Relaxed structures: In0.5Al0.5P/In0.0625Ga0.9375As on In0.5Al0.5P(001)

Each layer is strained to the substrate's lattice, and an alloy is one quasirandom cell.

Bulk In0.0625Ga0.9375As, strained in its (001) plane (In0.0625Ga0.9375As), relaxed in r2SCAN+rVV10:
{"group": "P-4m2", "cell": {"a": 8.024, "c": 11.365}, "sites": [["As", "4j", 0, 0.2483, 0.3771], ["As", "4j", 0, 0.2501, 0.8751], ["As", "4k", 0.2388, 0.5, 0.1324], ["As", "4k", 0.2499, 0.5, 0.6249], ["Ga", "1a", 0, 0, 0], ["Ga", "1c", 0.5, 0.5, 0.5], ["Ga", "1d", 0, 0, 0.5], ["Ga", "2g", 0, 0.5, 0.0006], ["Ga", "2g", 0, 0.5, 0.5002], ["Ga", "8l", 0.2479, 0.2481, 0.7478], ["In", "1b", 0.5, 0.5, 0]]}

A superlattice of the two layers (12 Al, 24 As, 22 Ga, 14 In and 24 P atoms), relaxed in r2SCAN:
96
Lattice="8.0243 0 0 0 8.0243 0 0 0 34.0188" pbc="T T T"
Al 8.005 4.03 0.638
Al 4.028 4.029 0.673
Al 4.03 8.006 0.655
In 8 8.007 0.665
P 1.998 4.014 1.907
P 2.119 0.002 2.02
P 6.022 4.107 1.99
P 5.899 7.93 2.104
In 2.045 2.043 3.495
In 5.983 2.04 3.489
In 2.042 5.984 3.494
Al 5.986 5.985 3.46
P 7.908 6.016 4.826
P 4.135 5.9 4.943
P 0 2.004 4.955
P 4.016 2.113 5.072
Al 4.046 4.046 6.417
In 7.983 4.05 6.418
In 4.049 7.983 6.413
In 7.982 7.983 6.415
P 2.113 4.129 7.776
P 5.902 4.015 7.894
P 2.003 7.917 7.888
P 6.016 0.001 8.005
In 2.041 2.042 9.239
Al 5.985 2.037 9.246
Al 2.037 5.988 9.23
Al 5.986 5.99 9.237
P 8.022 5.9 10.48
P 7.914 2.118 10.598
P 4.014 6.024 10.592
P 4.127 1.999 10.71
Al 4.041 4.046 11.937
In 7.984 7.985 11.942
Al 7.986 4.048 11.955
Al 4.046 7.988 11.976
P 2.017 4.018 13.171
P 5.995 4.135 13.301
P 2.099 8.023 13.297
P 5.919 7.907 13.427
In 5.98 2.048 14.762
In 2.048 2.051 14.759
In 2.046 5.978 14.77
Al 5.981 5.978 14.803
P 7.933 5.909 16.143
P 0.003 2.111 16.222
P 4.104 5.998 16.274
P 4.014 2.02 16.351
Ga 4.03 4.026 17.63
Ga 8.01 4.028 17.585
Ga 4.03 8.008 17.606
In 8.009 8.002 17.569
As 1.997 4.032 19.009
As 6.03 4.014 19.044
As 2.089 8.007 19.074
As 5.938 8.022 19.11
Ga 2.016 2.021 20.431
Ga 6.009 2.02 20.469
Ga 2.019 6.005 20.464
Ga 6.009 6.004 20.474
As 0.009 2.005 21.852
As 4.003 2.018 21.868
As 0.004 6.02 21.864
As 4.011 6.007 21.881
Ga 0.003 0.003 23.273
Ga 4.01 0.003 23.274
Ga 0.003 4.01 23.272
Ga 4.009 4.01 23.271
As 2.005 0.001 24.69
As 6.02 0.002 24.685
As 2.019 4.012 24.672
As 6.006 4.011 24.668
Ga 2.02 2.018 26.085
Ga 6.005 2.018 26.085
Ga 2.02 6.007 26.087
Ga 6.005 6.007 26.086
As 4.012 1.996 27.519
As 0.001 2.091 27.452
As 0.002 5.934 27.457
As 4.011 6.029 27.524
Ga 0.003 4.009 28.947
Ga 4.01 4.009 28.916
In 0.005 0.003 28.97
Ga 4.01 0.004 28.963
As 5.998 4.008 30.339
As 2.027 4.004 30.353
As 2.103 0.011 30.477
As 5.924 0.002 30.462
Ga 2.049 2.042 31.842
Ga 5.981 2.04 31.806
Ga 2.046 5.985 31.802
Ga 5.979 5.983 31.795
As 8.022 5.927 33.137
As 8.008 2.097 33.174
As 4.036 2.023 33.296
As 4.015 5.999 33.258
